Relaxed crystal structures

SO3 (P21/c), relaxed in r2SCAN+D4:
{"group": "P2_1/c", "cell": {"a": 6.104, "b": 4.047, "c": 8.959, "beta": 109.93}, "sites": [["S", "4e", 0.1792, 0.0243, 0.2947], ["O", "4e", 0.0032, 0.2265, 0.6662], ["O", "4e", 0.2842, 0.1938, 0.4386], ["O", "4e", 0.2958, 0.6442, 0.7064]]}

La2O2(SO4) (I-42m), relaxed in r2SCAN+D4:
{"group": "I-42m", "cell": {"a": 4.221, "c": 14.895}, "sites": [["La", "4e", 0, 0, 0.3282], ["S", "2a", 0, 0, 0], ["O", "4d", 0, 0.5, 0.25], ["O", "8i", 0.1992, 0.1992, 0.0583]]}

TiO(SO4) (P4/n), relaxed in r2SCAN+D4:
{"group": "P4/n", "origin": 2, "cell": {"a": 6.282, "c": 3.945}, "sites": [["Ti", "2c", 0.25, 0.25, 0.2278], ["S", "2b", 0.25, 0.75, 0.5], ["O", "2c", 0.25, 0.25, 0.8055], ["O", "8g", 0.2948, 0.5642, 0.2853]]}

La4S2O4(SO4) (C222), relaxed in r2SCAN+D4:
{"group": "C222", "cell": {"a": 14.628, "b": 5.838, "c": 5.84}, "sites": [["La", "4e", 0.3339, 0, 0], ["La", "4f", 0.1674, 0, 0.5], ["S", "2a", 0, 0, 0], ["S", "4f", 0.4286, 0, 0.5], ["O", "4k", 0.25, 0.25, 0.2523], ["O", "4k", 0.25, 0.25, 0.7563], ["O", "8l", 0.0587, 0.1453, 0.1454]]}

Cd2O(SO4) (C2/m), relaxed in r2SCAN+D4:
{"group": "C2/m", "cell": {"a": 10.537, "b": 6.764, "c": 7.684, "beta": 118.7}, "sites": [["Cd", "4e", 0.25, 0.25, 0], ["Cd", "4i", 0.0762, 0, 0.2433], ["S", "4i", 0.1048, 0.5, 0.3117], ["O", "4i", 0.1434, 0, 0.0131], ["O", "4i", 0.1928, 0.5, 0.2088], ["O", "4i", 0.1985, 0.5, 0.5287], ["O", "8j", 0.0097, 0.3223, 0.2547]]}

Li4O(SO4) (F-43m), relaxed in r2SCAN+D4:
{"group": "F-43m", "cell": {"a": 7.757}, "sites": [["Li", "16e", 0.3737, 0.3737, 0.3737], ["S", "4a", 0, 0, 0], ["O", "4b", 0.5, 0.5, 0.5], ["O", "16e", 0.1105, 0.1105, 0.1105]]}

ZrO(SO4) (C2/c), relaxed in r2SCAN+D4:
{"group": "C2/c", "cell": {"a": 7.714, "b": 7.449, "c": 7.588, "beta": 119.61}, "sites": [["Zr", "4b", 0, 0.5, 0], ["S", "4e", 0, 0.1128, 0.25], ["O", "4e", 0, 0.5748, 0.25], ["O", "8f", 0.1775, -0.0015, 0.3373], ["O", "8f", -0.0037, 0.2257, 0.0876]]}

TiO(SO4) (C2/c), relaxed in r2SCAN+D4:
{"group": "C2/c", "cell": {"a": 7.326, "b": 7.216, "c": 7.088, "beta": 118.87}, "sites": [["Ti", "4b", 0, 0.5, 0], ["S", "4e", 0, 0.1165, 0.25], ["O", "4e", 0, 0.5654, 0.25], ["O", "8f", 0.184, -0.0032, 0.3417], ["O", "8f", -0.0021, 0.2325, 0.0766]]}

GeO(SO4) (C2/c), relaxed in r2SCAN+D4:
{"group": "C2/c", "cell": {"a": 6.528, "b": 7.925, "c": 6.495, "beta": 113.95}, "sites": [["Ge", "4b", 0, 0.5, 0], ["S", "4e", 0, 0.1678, 0.25], ["O", "4e", 0, 0.5808, 0.25], ["O", "8f", 0.1771, 0.0598, 0.4089], ["O", "8f", 0.096, 0.2744, 0.1242]]}

TiO(SO4) (Cmcm), relaxed in r2SCAN+D4:
{"group": "Cmcm", "cell": {"a": 6.294, "b": 11.729, "c": 5.24}, "sites": [["Ti", "4c", 0, 0.1029, 0.25], ["S", "4c", 0, 0.6941, 0.25], ["O", "4a", 0, 0, 0], ["O", "8f", 0, 0.2368, 0.5183], ["O", "8g", 0.1866, 0.6175, 0.25]]}

HfO(SO4) (Cmcm), relaxed in r2SCAN+D4:
{"group": "Cmcm", "cell": {"a": 6.525, "b": 12.5, "c": 5.509}, "sites": [["Hf", "4c", 0, 0.1059, 0.25], ["S", "4c", 0, 0.6996, 0.25], ["O", "4a", 0, 0, 0], ["O", "8f", 0, 0.2352, 0.5297], ["O", "8g", 0.1811, 0.6287, 0.25]]}

PtO(SO4) (C2/c), relaxed in LDA:
{"group": "C2/c", "cell": {"a": 6.533, "b": 7.965, "c": 6.888, "beta": 115.19}, "sites": [["Pt", "4b", 0, 0.5, 0], ["S", "4e", 0, 0.1711, 0.25], ["O", "4e", 0, 0.6059, 0.25], ["O", "8f", 0.1692, 0.064, 0.4184], ["O", "8f", 0.1181, 0.2755, 0.1503]]}

PtO(SO4) (P-1), relaxed in r2SCAN+D4:
{"group": "P-1", "cell": {"a": 5.046, "b": 5.394, "c": 6.961, "alpha": 106.46, "beta": 105.92, "gamma": 97.26}, "sites": [["Pt", "1a", 0, 0, 0], ["Pt", "1b", 0, 0, 0.5], ["S", "2i", 0.3474, 0.683, 0.2529], ["O", "2i", 0.1096, 0.8913, 0.7533], ["O", "2i", 0.1156, 0.6752, 0.3501], ["O", "2i", 0.309, 0.4206, 0.1059], ["O", "2i", 0.3487, 0.8937, 0.1544], ["O", "2i", 0.377, 0.2436, 0.5694]]}

ZrO(SO4) (Cmcm), relaxed in r2SCAN+D4:
{"group": "Cmcm", "cell": {"a": 6.579, "b": 12.563, "c": 5.543}, "sites": [["Zr", "4c", 0, 0.1061, 0.25], ["S", "4c", 0, 0.6996, 0.25], ["O", "4a", 0, 0, 0], ["O", "8f", 0, 0.2353, 0.5313], ["O", "8g", 0.1799, 0.6292, 0.25]]}

TiO(SO4) (Cmcm), relaxed in r2SCAN+D3:
{"group": "Cmcm", "cell": {"a": 6.295, "b": 11.722, "c": 5.238}, "sites": [["Ti", "4c", 0, 0.103, 0.25], ["S", "4c", 0, 0.694, 0.25], ["O", "4a", 0, 0, 0], ["O", "8f", 0, 0.2369, 0.5183], ["O", "8g", 0.1865, 0.6173, 0.25]]}

Li4O(SO4) (F-43m), relaxed in r2SCAN+rVV10:
{"group": "F-43m", "cell": {"a": 7.752}, "sites": [["Li", "16e", 0.3735, 0.3735, 0.3735], ["S", "4a", 0, 0, 0], ["O", "4b", 0.5, 0.5, 0.5], ["O", "16e", 0.1106, 0.1106, 0.1106]]}
